Relaxed point defects in Se3Ca4Au2 (P-3m1)

Each is one defect in a periodic cell, named by the atoms that it adds and removes. Nearby atoms may have rearranged, and its site needn't be the most stable one. Unless it was free, the lattice is the bulk crystal's, which may come from another functional.

One Ca vacancy (Au14Ca27Se21, charge -2), relaxed in r2SCAN:
62
Lattice="-8.4624 -7.3286 0 -10.5779 3.6643 0 0 0 -15.0356" pbc="T T T"
Ca -12.697 -4.883 -13.328
Ca -8.458 -4.936 -13.262
Ca -14.801 -1.218 -13.328
Ca -10.573 -1.224 -13.326
Ca -6.342 -1.222 -13.324
Ca -2.071 -1.196 -13.262
Ca -8.503 2.467 -13.265
Se -10.644 -6.074 -11.67
Se -16.86 -2.407 -11.671
Se -10.573 1.154 -11.665
Se -8.447 -2.456 -11.634
Se -12.691 -2.442 -11.633
Se -4.219 -2.43 -11.629
Se -6.362 1.217 -11.633
Ca -14.86 -3.653 -9.939
Ca -10.564 -3.721 -9.942
Ca -6.353 -3.719 -9.924
Ca -12.642 0.04 -9.929
Ca -8.493 0.034 -9.924
Ca -4.183 0.007 -9.918
Au -12.707 -4.873 -8.159
Au -14.771 -1.222 -8.16
Au -10.565 -1.247 -8.166
Au -6.35 -1.229 -8.175
Au -8.455 -4.884 -8.118
Au -2.108 -1.2 -8.084
Au -8.462 2.449 -8.091
Au -10.594 -6.071 -6.891
Au -4.252 -2.455 -6.902
Au -16.901 -2.419 -6.909
Au -12.681 -2.444 -6.883
Au -8.463 -2.428 -6.867
Au -10.582 1.19 -6.904
Au -6.336 1.202 -6.895
Ca -8.46 -7.322 -5.191
Ca -14.807 -3.678 -5.152
Ca -4.231 -0.003 -5.153
Ca -10.558 -3.644 -5.126
Ca -6.35 -3.645 -5.142
Ca -12.708 0.016 -5.143
Ca -8.45 0.003 -5.142
Se -12.684 -4.879 -3.4
Se -8.459 -4.892 -3.407
Se -14.809 -1.225 -3.402
Se -10.582 -1.206 -3.393
Se -6.339 -1.215 -3.383
Se -2.103 -1.215 -3.413
Se -8.464 2.458 -3.416
Ca -10.578 -6.107 -1.705
Ca -16.923 -2.436 -1.703
Ca -12.693 -2.439 -1.706
Ca -8.461 -2.439 -1.705
Ca -4.225 -2.442 -1.706
Ca -10.571 1.228 -1.705
Ca -6.343 1.229 -1.708
Se -8.46 -7.326 -0.01
Se -14.814 -3.667 -0.018
Se -10.568 -3.666 -0.017
Se -6.351 -3.655 -0.011
Se -12.69 0.012 -0.017
Se -8.449 0.007 -0.011
Se -4.231 -0.009 -0.012

One Au vacancy (Au13Ca28Se21, charge +1), relaxed in r2SCAN:
62
Lattice="-8.4624 -7.3286 0 -10.5779 3.6643 0 0 0 -15.0356" pbc="T T T"
Se -8.459 -7.326 -15.031
Se -14.799 -3.654 -15.029
Se -6.337 -3.652 -15.028
Se -8.463 0.013 -15.028
Se -4.227 0.006 -15.03
Ca -12.687 -4.884 -13.283
Ca -8.456 -4.887 -13.296
Ca -14.803 -1.216 -13.269
Ca -10.575 -1.212 -13.277
Ca -6.337 -1.217 -13.282
Ca -2.116 -1.224 -13.277
Ca -8.46 2.44 -13.284
Se -10.57 -6.109 -11.501
Se -16.936 -2.466 -11.504
Se -12.677 -2.405 -11.485
Se -8.453 -2.445 -11.485
Se -4.199 -2.439 -11.463
Se -10.593 1.196 -11.451
Se -6.339 1.204 -11.511
Ca -14.729 -3.717 -9.76
Ca -10.618 -3.658 -9.813
Ca -6.296 -3.678 -9.805
Ca -10.604 3.611 -9.787
Ca -8.43 0.043 -9.739
Ca -4.257 -0.012 -9.669
Ca -12.737 -0.005 -9.547
Au -12.491 -4.978 -7.798
Au -15.083 -1.521 -7.79
Au -2.17 -1.019 -7.671
Au -8.367 2.778 -7.663
Au -6.829 -1.455 -7.628
Au -7.142 -5.739 -7.485
Au -8.522 -3.497 -7.485
Au -10.017 -1.354 -7.535
Au -9.954 -5.766 -7.415
Au -6.343 1.15 -7.356
Au -10.54 1.23 -7.368
Au -4.345 -2.468 -7.235
Au -12.572 -2.253 -7.225
Ca -14.728 -3.64 -5.392
Ca -4.254 -0.014 -5.373
Ca -12.699 0.061 -5.342
Ca -8.426 0.092 -5.281
Ca -10.636 -3.616 -5.212
Ca -6.317 -3.645 -5.207
Ca -0.027 -0.006 -5.214
Se -8.434 2.49 -3.559
Se -12.714 -4.894 -3.55
Se -8.469 -4.862 -3.517
Se -14.804 -1.226 -3.544
Se -10.555 -1.17 -3.531
Se -6.355 -1.198 -3.529
Se -2.13 -1.2 -3.529
Ca -12.691 -2.426 -1.76
Ca -4.229 -2.431 -1.751
Ca -10.584 -6.102 -1.743
Ca -16.914 -2.427 -1.74
Ca -8.464 -2.418 -1.736
Ca -10.576 1.242 -1.746
Ca -6.343 1.235 -1.739
Se -10.582 -3.655 0.001
Se -12.693 0.008 0

One Au vacancy (Au13Ca28Se21, charge +3), relaxed in r2SCAN:
62
Lattice="-8.4624 -7.3286 0 -10.5779 3.6643 0 0 0 -15.0356" pbc="T T T"
Se -14.788 -3.673 -15.027
Se -6.329 -3.662 -15.03
Se -8.451 -0.007 -15.031
Se -4.216 -0.016 -15.027
Se -10.564 3.648 -15.028
Ca -12.677 -4.9 -13.3
Ca -8.456 -4.895 -13.312
Ca -14.787 -1.217 -13.3
Ca -10.563 -1.22 -13.298
Ca -6.324 -1.23 -13.288
Ca -2.105 -1.233 -13.283
Ca -8.444 2.424 -13.298
Se -10.581 -6.117 -11.468
Se -16.907 -2.457 -11.502
Se -8.45 -2.452 -11.475
Se -12.681 -2.407 -11.464
Se -6.318 1.188 -11.453
Se -4.188 -2.458 -11.425
Se -10.559 1.199 -11.437
Ca -14.758 -3.694 -9.851
Ca -10.614 -3.652 -9.844
Ca -6.324 -3.681 -9.839
Ca -10.569 3.65 -9.835
Ca -8.434 -0.014 -9.742
Ca -4.235 -0.042 -9.675
Ca -12.643 0.03 -9.641
Au -12.574 -5.056 -7.581
Au -16.711 -4.2 -7.569
Au -6.593 -1.459 -7.584
Au -10.291 -1.214 -7.557
Au -2.146 -1.007 -7.604
Au -10.012 -5.671 -7.514
Au -7.357 -5.525 -7.505
Au -8.635 -3.213 -7.494
Au -12.723 -2.298 -7.456
Au -15.29 -1.716 -7.508
Au -4.21 -2.683 -7.428
Au -6.53 1.19 -7.429
Au -10.345 1.437 -7.409
Ca -4.26 -0.052 -5.375
Ca -12.656 0.023 -5.366
Ca -8.452 0.026 -5.269
Ca -8.458 -7.324 -5.18
Ca -14.743 -3.698 -5.187
Ca -10.592 -3.654 -5.177
Ca -6.32 -3.678 -5.183
Se -12.673 -4.938 -3.56
Se -14.769 -1.229 -3.559
Se -10.572 -1.202 -3.575
Se -6.34 -1.215 -3.579
Se -2.132 -1.228 -3.6
Se -8.452 -4.882 -3.518
Se -8.438 2.442 -3.543
Ca -10.567 -6.13 -1.726
Ca -16.901 -2.445 -1.715
Ca -12.678 -2.442 -1.732
Ca -8.451 -2.438 -1.729
Ca -4.212 -2.447 -1.746
Ca -10.575 1.22 -1.739
Ca -6.329 1.205 -1.72
Se -10.569 -3.667 0
Se -12.677 0 0.001

One Au vacancy (Au13Ca28Se21, charge +2, atomic moments summing to 0.4 μB), relaxed in r2SCAN:
62
Lattice="-8.4624 -7.3286 0 -10.5779 3.6643 0 0 0 -15.0356" pbc="T T T"
Se -14.785 -3.676 -15.027
Se -6.327 -3.664 -15.032
Se -8.446 -0.007 -15.029
Se -4.216 -0.016 -15.025
Se -10.564 3.647 -15.027
Ca -12.674 -4.903 -13.282
Ca -8.454 -4.898 -13.298
Ca -14.789 -1.217 -13.285
Ca -10.56 -1.219 -13.286
Ca -6.324 -1.238 -13.272
Ca -2.102 -1.233 -13.264
Ca -8.445 2.423 -13.283
Se -10.582 -6.117 -11.46
Se -16.906 -2.463 -11.496
Se -8.455 -2.459 -11.471
Se -12.677 -2.404 -11.467
Se -6.32 1.18 -11.456
Se -4.187 -2.458 -11.427
Se -10.556 1.199 -11.436
Ca -14.736 -3.707 -9.82
Ca -6.317 -3.683 -9.803
Ca -10.629 -3.648 -9.8
Ca -10.572 3.649 -9.796
Ca -8.436 -0.026 -9.699
Ca -4.244 -0.061 -9.615
Ca -12.638 0.041 -9.59
Au -12.587 -5.044 -7.599
Au -16.676 -4.171 -7.555
Au -6.621 -1.494 -7.579
Au -10.319 -1.191 -7.556
Au -2.118 -1.029 -7.591
Au -10.026 -5.674 -7.492
Au -7.375 -5.521 -7.501
Au -8.671 -3.217 -7.485
Au -15.307 -1.692 -7.538
Au -6.531 1.163 -7.45
Au -4.214 -2.658 -7.436
Au -12.74 -2.296 -7.43
Au -10.294 1.467 -7.432
Ca -4.261 -0.063 -5.433
Ca -12.644 0.043 -5.414
Ca -8.448 0.022 -5.32
Ca -19.035 -3.662 -5.216
Ca -14.726 -3.7 -5.229
Ca -6.317 -3.676 -5.226
Ca -10.614 -3.64 -5.207
Se -12.675 -4.942 -3.557
Se -14.769 -1.232 -3.564
Se -10.568 -1.196 -3.571
Se -6.337 -1.22 -3.584
Se -2.128 -1.226 -3.596
Se -8.433 2.444 -3.55
Se -8.452 -4.88 -3.522
Ca -4.212 -2.449 -1.762
Ca -10.569 1.221 -1.752
Ca -10.564 -6.13 -1.739
Ca -16.901 -2.447 -1.729
Ca -12.677 -2.441 -1.745
Ca -8.448 -2.437 -1.742
Ca -6.331 1.202 -1.739
Se -10.568 -3.669 0.001
Se -12.677 0 0.001

One Au vacancy (Au13Ca28Se21, charge +4, atomic moments summing to 0.3 μB), relaxed in r2SCAN:
62
Lattice="-8.4624 -7.3286 0 -10.5779 3.6643 0 0 0 -15.0356" pbc="T T T"
Se -14.785 -3.674 -15.026
Se -6.328 -3.666 -15.032
Se -8.446 -0.008 -15.029
Se -4.214 -0.013 -15.025
Se -10.565 3.649 -15.028
Ca -12.676 -4.9 -13.301
Ca -8.452 -4.898 -13.316
Ca -14.788 -1.216 -13.304
Ca -10.562 -1.219 -13.31
Ca -6.323 -1.233 -13.297
Ca -2.101 -1.234 -13.29
Ca -8.445 2.424 -13.305
Se -16.905 -2.464 -11.473
Se -8.449 -2.461 -11.458
Se -10.579 -6.12 -11.443
Se -4.184 -2.454 -11.402
Se -12.681 -2.405 -11.439
Se -10.553 1.194 -11.416
Se -6.321 1.186 -11.427
Ca -14.759 -3.692 -9.842
Ca -10.615 -3.652 -9.85
Ca -6.314 -3.682 -9.841
Ca -8.435 -0.038 -9.757
Ca -10.571 3.649 -9.84
Ca -12.645 0.031 -9.657
Ca -4.23 -0.036 -9.684
Au -12.587 -5.054 -7.574
Au -6.581 -1.462 -7.563
Au -2.141 -1.002 -7.597
Au -10.026 -5.662 -7.508
Au -7.371 -5.52 -7.505
Au -16.713 -4.186 -7.517
Au -8.633 -3.207 -7.514
Au -12.731 -2.291 -7.453
Au -15.298 -1.707 -7.518
Au -10.296 -1.214 -7.548
Au -6.548 1.185 -7.464
Au -10.34 1.434 -7.45
Au -4.197 -2.685 -7.427
Ca -4.254 -0.052 -5.362
Ca -12.66 0.017 -5.347
Ca -8.452 0.032 -5.264
Ca -8.459 -7.325 -5.18
Ca -14.739 -3.696 -5.178
Ca -10.592 -3.654 -5.18
Ca -6.321 -3.674 -5.182
Se -12.672 -4.941 -3.583
Se -14.771 -1.227 -3.581
Se -10.569 -1.2 -3.601
Se -6.341 -1.213 -3.605
Se -2.13 -1.23 -3.623
Se -8.441 2.446 -3.564
Se -8.452 -4.88 -3.543
Ca -10.565 -6.131 -1.722
Ca -16.903 -2.448 -1.709
Ca -12.674 -2.442 -1.726
Ca -8.449 -2.438 -1.722
Ca -4.214 -2.447 -1.737
Ca -10.57 1.217 -1.729
Ca -6.332 1.202 -1.716
Se -10.568 -3.671 0
Se -12.679 -0.002 0

One Se vacancy (Au14Ca28Se20, charge +2), relaxed in r2SCAN:
62
Lattice="-8.4624 -7.3286 0 -10.5779 3.6643 0 0 0 -15.0356" pbc="T T T"
Se -14.752 -3.692 -15.001
Se -4.286 -0.035 -14.999
Se -8.469 0.065 -14.999
Ca -8.461 -4.887 -13.363
Ca -12.694 -4.901 -13.285
Ca -2.108 -1.256 -13.319
Ca -14.783 -1.202 -13.316
Ca -10.613 -1.21 -13.314
Ca -6.355 -1.214 -13.283
Ca -8.453 2.449 -13.281
Se -10.575 -6.149 -11.664
Se -16.895 -2.423 -11.659
Se -8.49 -2.428 -11.664
Se -12.711 -2.441 -11.601
Se -4.217 -2.435 -11.596
Se -10.578 1.208 -11.595
Se -6.35 1.22 -11.547
Ca -10.577 -3.737 -10.012
Ca -18.98 -3.635 -9.994
Ca -6.397 -3.625 -9.999
Ca -14.816 -3.647 -9.865
Ca -12.694 -0.004 -9.853
Ca -8.478 -0.022 -9.861
Ca -4.209 -0.002 -9.865
Au -8.453 -4.877 -8.242
Au -12.621 -4.87 -8.076
Au -10.576 -1.446 -8.147
Au -6.362 -1.261 -8.051
Au -15.001 -1.13 -8.126
Au -1.936 -1.097 -8.11
Au -8.495 2.491 -8.051
Au -12.887 -2.357 -6.999
Au -4.071 -2.324 -7.007
Au -10.563 1.002 -7.028
Au -6.336 1.24 -6.948
Au -10.485 -6.02 -6.807
Au -8.452 -2.54 -6.82
Au -17.042 -2.399 -6.798
Ca -10.822 -3.503 -5.305
Ca -6.104 -3.518 -5.309
Ca -10.587 3.371 -5.316
Ca -14.873 -3.657 -5.138
Ca -12.697 0.006 -5.118
Ca -8.421 -0.041 -5.15
Ca -4.2 0.066 -5.149
Se -12.657 -4.864 -3.419
Se -6.347 -1.255 -3.422
Se -14.856 -1.216 -3.418
Se -10.552 -1.247 -3.421
Se -2.099 -1.176 -3.423
Se -8.493 2.464 -3.419
Ca -4.242 -2.462 -1.703
Ca -12.668 -2.437 -1.704
Ca -10.595 1.246 -1.703
Ca -6.346 1.222 -1.711
Ca -10.75 -6.2 -1.581
Ca -16.761 -2.543 -1.583
Ca -8.455 -2.244 -1.584
Se -8.463 -7.286 -0.068
Se -10.54 -3.681 -0.069
Se -6.382 -3.684 -0.067
Se -12.696 0.001 -0.019

One interstitial Ca atom (Au14Ca29Se21, charge +2), relaxed in r2SCAN:
64
Lattice="-8.4624 -7.3286 0 -10.5779 3.6643 0 0 0 -15.0356" pbc="T T T"
Ca -14.809 -1.212 -13.768
Ca -12.691 -4.912 -13.39
Ca -8.484 -4.875 -13.392
Ca -10.572 -1.197 -13.388
Ca -6.373 -1.229 -13.398
Ca -2.088 -1.206 -13.394
Ca -8.447 2.426 -13.392
Se -10.569 -6.114 -11.676
Se -16.967 -2.47 -11.66
Se -12.658 -2.464 -11.658
Se -8.496 -2.446 -11.657
Se -4.238 -2.408 -11.684
Se -10.56 1.248 -11.653
Se -6.334 1.182 -11.666
Ca -14.813 -1.222 -10.695
Ca -10.609 -3.711 -9.962
Ca -8.465 -0.009 -10.008
Ca -4.181 -0.023 -9.982
Ca -8.472 -7.29 -9.947
Ca -14.835 -4.142 -9.616
Ca -6.74 -3.398 -9.583
Ca -12.267 0.199 -9.586
Au -12.565 -4.999 -8.105
Au -8.605 -4.95 -8.061
Au -10.376 -1.342 -8.068
Au -2.101 -1.057 -8.065
Au -6.339 -0.973 -8.073
Au -8.636 2.312 -8.074
Au -14.803 -1.214 -7.966
Au -16.967 -2.496 -6.993
Au -12.634 -2.48 -6.996
Au -4.262 -2.374 -6.976
Au -8.283 -2.503 -6.859
Au -10.722 1.108 -6.869
Au -6.362 1.413 -6.83
Au -10.594 -6.095 -6.652
Ca -6.3 -3.707 -5.079
Ca -14.788 -3.59 -5.073
Ca -10.55 -3.618 -5.072
Ca -12.756 -0.014 -5.092
Ca -8.456 0.01 -5.141
Ca -4.278 0.017 -5.064
Ca -10.569 3.632 -5.083
Se -12.685 -4.862 -3.424
Se -8.452 -4.889 -3.434
Se -14.807 -1.212 -3.383
Se -10.575 -1.192 -3.447
Se -6.366 -1.226 -3.442
Se -2.128 -1.223 -3.433
Se -8.448 2.443 -3.449
Ca -10.575 -6.104 -1.724
Ca -16.963 -2.463 -1.745
Ca -12.653 -2.456 -1.744
Ca -8.486 -2.435 -1.743
Ca -4.234 -2.39 -1.747
Ca -10.563 1.25 -1.744
Ca -6.339 1.206 -1.741
Se -14.806 -3.699 -0.07
Se -6.384 -3.645 -0.077
Se -12.658 0.025 -0.077
Se -19.027 -3.66 -0.023
Se -10.584 -3.653 -0.021
Se -8.467 0.003 -0.038
Se -4.234 -0.005 -0.022

One interstitial Au atom (Au15Ca28Se21, charge +1), relaxed in r2SCAN:
64
Lattice="-8.4624 -7.3286 0 -10.5779 3.6643 0 0 0 -15.0356" pbc="T T T"
Ca -12.701 -4.885 -13.383
Ca -8.499 -4.859 -13.388
Ca -14.769 -1.211 -13.387
Ca -10.58 -1.214 -13.374
Ca -6.345 -1.227 -13.388
Ca -2.104 -1.219 -13.388
Ca -8.475 2.418 -13.369
Se -16.931 -2.416 -11.865
Se -10.61 -6.093 -11.658
Se -8.478 -2.39 -11.655
Se -4.19 -2.435 -11.662
Se -6.364 1.189 -11.65
Se -12.653 -2.456 -11.647
Se -10.607 1.193 -11.625
Ca -6.342 -3.338 -9.967
Ca -4.243 -0.016 -9.974
Ca -14.477 -3.86 -9.913
Ca -10.511 -3.647 -9.943
Ca -0.338 -0.18 -9.906
Ca -12.714 -0.076 -9.913
Ca -8.505 0.045 -9.898
Au -16.928 -2.481 -9.364
Au -12.477 -4.986 -8.095
Au -8.439 -4.874 -8.124
Au -14.813 -1.289 -8.095
Au -2.295 -1.343 -8.071
Au -10.578 -1.238 -8.088
Au -6.359 -1.073 -8.087
Au -8.444 2.478 -8.015
Au -10.611 1.255 -6.97
Au -10.424 -6.24 -6.86
Au -12.712 -2.512 -6.936
Au -8.424 -2.451 -6.925
Au -4.41 -2.541 -6.877
Au -6.274 1.353 -6.898
Au -16.95 -2.403 -6.586
Ca -12.731 -0.03 -5.151
Ca -8.447 0.035 -5.156
Ca -10.549 -3.696 -5.135
Ca -4.217 -0.017 -5.116
Ca -14.792 -3.633 -5.016
Ca -6.397 -3.645 -4.962
Ca -10.555 3.626 -4.979
Se -10.573 -1.216 -3.483
Se -12.664 -4.898 -3.425
Se -8.499 -4.883 -3.351
Se -2.134 -1.257 -3.422
Se -14.791 -1.2 -3.366
Se -6.349 -1.182 -3.409
Se -8.444 2.412 -3.372
Ca -10.588 -6.119 -1.697
Ca -16.922 -2.444 -1.675
Ca -12.677 -2.438 -1.721
Ca -8.477 -2.424 -1.709
Ca -4.234 -2.434 -1.696
Ca -10.579 1.202 -1.712
Ca -6.333 1.225 -1.699
Se -14.797 -3.669 -0.018
Se -10.593 -3.654 -0.021
Se -6.349 -3.653 -0.022
Se -12.681 0.004 -0.021
Se -8.463 -0.003 -0.014
Se -4.23 0.001 -0.006
Se -0.007 -0.006 -0.023

One interstitial Au atom (Au15Ca28Se21, charge +3), relaxed in r2SCAN:
64
Lattice="-8.4624 -7.3286 0 -10.5779 3.6643 0 0 0 -15.0356" pbc="T T T"
Ca -8.423 -4.751 -13.361
Ca -12.665 -4.717 -13.393
Ca -6.369 -1.128 -13.425
Ca -2.063 -1.106 -13.389
Ca -8.481 2.599 -13.369
Ca -14.807 -1.145 -13.302
Ca -10.6 -1.077 -13.345
Se -4.226 -2.335 -11.676
Se -6.41 1.329 -11.676
Se -10.468 -5.951 -11.609
Se -8.555 -2.247 -11.582
Se -12.653 -2.361 -11.53
Se -16.994 -2.348 -11.522
Se -10.532 1.423 -11.524
Ca -4.208 0.147 -10.429
Ca -10.612 -3.593 -9.888
Au -14.92 -1.1 -9.911
Ca -8.433 0.177 -9.881
Ca -6.637 -3.324 -9.839
Ca -12.496 0.231 -9.843
Ca -8.445 -7.13 -9.726
Ca -14.872 -3.884 -9.705
Au -4.153 -0.085 -7.701
Au -8.774 2.431 -7.696
Au -12.741 -4.451 -7.649
Au -8.323 -4.338 -7.563
Au -9.054 -1.778 -7.59
Au -11.655 -1.991 -7.515
Au -6.46 -1.485 -7.506
Au -1.688 -1.235 -7.46
Au -10.553 0.459 -7.478
Au -10.448 -5.857 -7.358
Au -4.094 -2.852 -7.398
Au -16.825 -2.254 -7.437
Au -14.211 -1.855 -7.308
Au -6.44 1.284 -7.202
Ca -8.393 -7.145 -5.326
Ca -10.541 -3.586 -5.185
Ca -6.183 -3.621 -5.219
Ca -12.722 0.049 -5.151
Ca -8.38 0.106 -5.169
Ca -14.809 -3.648 -5.116
Ca -4.216 0.117 -4.888
Se -8.404 -4.764 -3.595
Se -10.542 -1.129 -3.572
Se -12.647 -4.738 -3.466
Se -6.34 -1.166 -3.481
Se -2.035 -1.128 -3.536
Se -8.488 2.541 -3.538
Se -14.778 -1.14 -3.437
Ca -16.904 -2.332 -1.756
Ca -8.452 -2.342 -1.752
Ca -10.56 1.323 -1.761
Ca -10.525 -5.992 -1.748
Ca -4.199 -2.353 -1.713
Ca -12.663 -2.309 -1.721
Ca -6.348 1.337 -1.712
Se -8.442 -7.203 -0.055
Se -6.335 -3.566 -0.03
Se -14.8 -3.547 -0.025
Se -10.545 -3.54 -0.038
Se -12.675 0.117 -0.014
Se -8.472 0.12 -0.043
Se -4.202 0.128 -0.031

One interstitial Au atom (Au15Ca28Se21, charge -1), relaxed in r2SCAN:
64
Lattice="-8.4624 -7.3286 0 -10.5779 3.6643 0 0 0 -15.0356" pbc="T T T"
Se -4.232 0.002 -15.033
Ca -12.69 -4.885 -13.366
Ca -8.462 -4.878 -13.373
Ca -14.774 -1.23 -13.389
Ca -10.572 -1.231 -13.357
Ca -6.346 -1.23 -13.374
Ca -2.087 -1.225 -13.388
Ca -8.464 2.419 -13.378
Se -16.904 -2.454 -11.919
Se -10.581 -6.094 -11.681
Se -12.649 -2.47 -11.658
Se -8.47 -2.415 -11.651
Se -4.183 -2.435 -11.723
Se -10.584 1.174 -11.665
Se -6.347 1.194 -11.672
Ca -6.293 -3.348 -9.965
Ca -4.206 -0.003 -9.972
Ca -14.535 -3.834 -9.902
Ca -10.51 -3.654 -9.864
Ca -0.304 -0.206 -9.912
Ca -12.702 -0.078 -9.925
Ca -8.467 0.022 -9.869
Au -16.979 -2.443 -9.324
Au -14.812 -1.227 -8.159
Au -12.515 -4.962 -8.093
Au -8.484 -4.874 -8.062
Au -2.304 -1.379 -8.134
Au -10.561 -1.183 -8.077
Au -6.278 -1.073 -8.13
Au -8.49 2.406 -8.096
Au -10.475 -6.286 -6.886
Au -12.736 -2.462 -6.935
Au -8.387 -2.399 -6.935
Au -6.309 1.366 -6.868
Au -4.384 -2.532 -6.795
Au -10.658 1.312 -6.846
Au -16.943 -2.446 -6.587
Ca -10.549 -3.707 -5.244
Ca -8.462 0.063 -5.197
Ca -12.747 0.001 -5.143
Ca -4.24 -0.017 -5.117
Ca -6.401 -3.671 -4.975
Ca -14.805 -3.626 -5.013
Ca -10.576 3.654 -4.963
Se -10.576 -1.232 -3.477
Se -12.66 -4.89 -3.41
Se -6.368 -1.192 -3.385
Se -2.142 -1.236 -3.354
Se -8.52 -4.865 -3.334
Se -14.788 -1.202 -3.324
Se -8.453 2.41 -3.336
Ca -10.597 -6.111 -1.696
Ca -16.925 -2.447 -1.685
Ca -12.662 -2.447 -1.732
Ca -8.486 -2.419 -1.725
Ca -4.239 -2.429 -1.699
Ca -10.583 1.189 -1.722
Ca -6.331 1.217 -1.716
Se -14.78 -3.682 -0.034
Se -10.579 -3.661 -0.01
Se -6.352 -3.645 -0.033
Se -12.676 -0.008 -0.021
Se -8.461 -0.013 -0.013
Se -10.588 3.652 -0.038

One interstitial Au atom (Au15Ca28Se21, charge +2, atomic moments summing to 0.6 μB), relaxed in r2SCAN:
64
Lattice="-8.4624 -7.3286 0 -10.5779 3.6643 0 0 0 -15.0356" pbc="T T T"
Ca -12.701 -4.888 -13.394
Ca -8.488 -4.868 -13.376
Ca -14.774 -1.218 -13.372
Ca -10.582 -1.222 -13.376
Ca -6.345 -1.23 -13.395
Ca -2.11 -1.224 -13.39
Ca -8.472 2.407 -13.371
Se -10.598 -6.092 -11.663
Se -16.921 -2.446 -11.726
Se -8.471 -2.404 -11.651
Se -6.369 1.186 -11.655
Se -12.666 -2.457 -11.631
Se -4.202 -2.459 -11.646
Se -10.612 1.194 -11.625
Ca -10.524 -3.643 -9.968
Ca -4.237 -0.02 -10.019
Ca -14.495 -3.871 -9.917
Ca -6.355 -3.302 -9.926
Ca -0.316 -0.167 -9.923
Ca -12.703 -0.067 -9.912
Ca -8.519 0.031 -9.933
Au -16.916 -2.442 -9.227
Au -12.462 -5.023 -8.134
Au -8.474 -4.86 -8.08
Au -2.295 -1.32 -8.094
Au -10.573 -1.25 -8.094
Au -6.368 -0.996 -8.096
Au -14.797 -1.272 -7.983
Au -8.444 2.446 -7.994
Au -12.688 -2.561 -6.982
Au -8.399 -2.421 -6.954
Au -10.632 1.246 -7.013
Au -4.432 -2.481 -6.92
Au -6.247 1.395 -6.877
Au -10.438 -6.247 -6.84
Au -16.974 -2.423 -6.562
Ca -12.735 -0.039 -5.187
Ca -8.447 0.05 -5.166
Ca -10.526 -3.697 -5.14
Ca -4.22 0.001 -5.091
Ca -14.745 -3.65 -5.001
Ca -6.391 -3.59 -4.979
Ca -10.61 3.572 -4.976
Se -10.577 -1.215 -3.51
Se -12.646 -4.891 -3.422
Se -8.473 -4.9 -3.402
Se -2.149 -1.28 -3.426
Se -14.803 -1.197 -3.418
Se -6.356 -1.17 -3.416
Se -8.442 2.428 -3.407
Ca -10.577 -6.125 -1.695
Ca -16.92 -2.446 -1.69
Ca -12.675 -2.435 -1.723
Ca -8.479 -2.432 -1.718
Ca -4.244 -2.444 -1.693
Ca -10.578 1.195 -1.718
Ca -6.333 1.233 -1.693
Se -14.808 -3.66 -0.012
Se -10.582 -3.66 -0.027
Se -6.351 -3.671 -0.011
Se -12.687 -0.003 -0.025
Se -8.466 -0.009 -0.025
Se -4.229 -0.005 -0.015
Se -10.572 3.655 -0.015

One interstitial Au atom (Au15Ca28Se21, charge +4, atomic moments summing to 0.5 μB), relaxed in r2SCAN:
64
Lattice="-8.4624 -7.3286 0 -10.5779 3.6643 0 0 0 -15.0356" pbc="T T T"
Ca -12.669 -4.732 -13.382
Ca -8.432 -4.745 -13.355
Ca -6.368 -1.133 -13.416
Ca -2.058 -1.1 -13.382
Ca -8.458 2.594 -13.369
Ca -14.799 -1.133 -13.348
Ca -10.597 -1.071 -13.348
Se -10.484 -5.959 -11.57
Se -4.219 -2.358 -11.645
Se -8.561 -2.25 -11.568
Se -6.377 1.304 -11.649
Se -12.681 -2.354 -11.499
Se -16.948 -2.322 -11.474
Se -10.505 1.444 -11.523
Ca -4.196 0.104 -10.336
Au -14.908 -1.07 -9.983
Ca -10.606 -3.581 -9.886
Ca -12.438 0.219 -9.853
Ca -8.435 0.176 -9.887
Ca -6.663 -3.335 -9.807
Ca -8.442 -7.121 -9.732
Ca -14.873 -3.886 -9.724
Au -4.084 -2.907 -7.628
Au -9.042 -1.779 -7.582
Au -4.141 -0.139 -7.573
Au -8.798 2.44 -7.634
Au -10.469 -5.842 -7.465
Au -12.772 -4.435 -7.511
Au -8.326 -4.346 -7.521
Au -11.638 -1.993 -7.501
Au -1.662 -1.229 -7.508
Au -10.548 0.451 -7.463
Au -16.82 -2.251 -7.406
Au -14.203 -1.897 -7.413
Au -6.448 -1.538 -7.435
Au -6.46 1.243 -7.416
Ca -8.405 -7.146 -5.318
Ca -10.549 -3.577 -5.167
Ca -6.216 -3.609 -5.192
Ca -12.723 0.08 -5.181
Ca -8.391 0.1 -5.172
Ca -14.825 -3.619 -5.128
Ca -4.22 0.142 -4.806
Se -8.421 -4.766 -3.597
Se -10.554 -1.114 -3.586
Se -2.032 -1.121 -3.55
Se -8.48 2.541 -3.566
Se -12.666 -4.713 -3.467
Se -6.356 -1.156 -3.486
Se -14.776 -1.126 -3.485
Ca -16.907 -2.33 -1.762
Ca -10.556 1.33 -1.763
Ca -10.527 -5.985 -1.732
Ca -12.663 -2.296 -1.727
Ca -8.466 -2.337 -1.748
Ca -4.203 -2.348 -1.714
Ca -6.353 1.342 -1.703
Se -8.433 -7.197 -0.043
Se -6.34 -3.566 -0.035
Se -14.797 -3.543 -0.029
Se -10.555 -3.535 -0.027
Se -12.673 0.126 -0.019
Se -8.471 0.123 -0.038
Se -4.202 0.123 -0.027
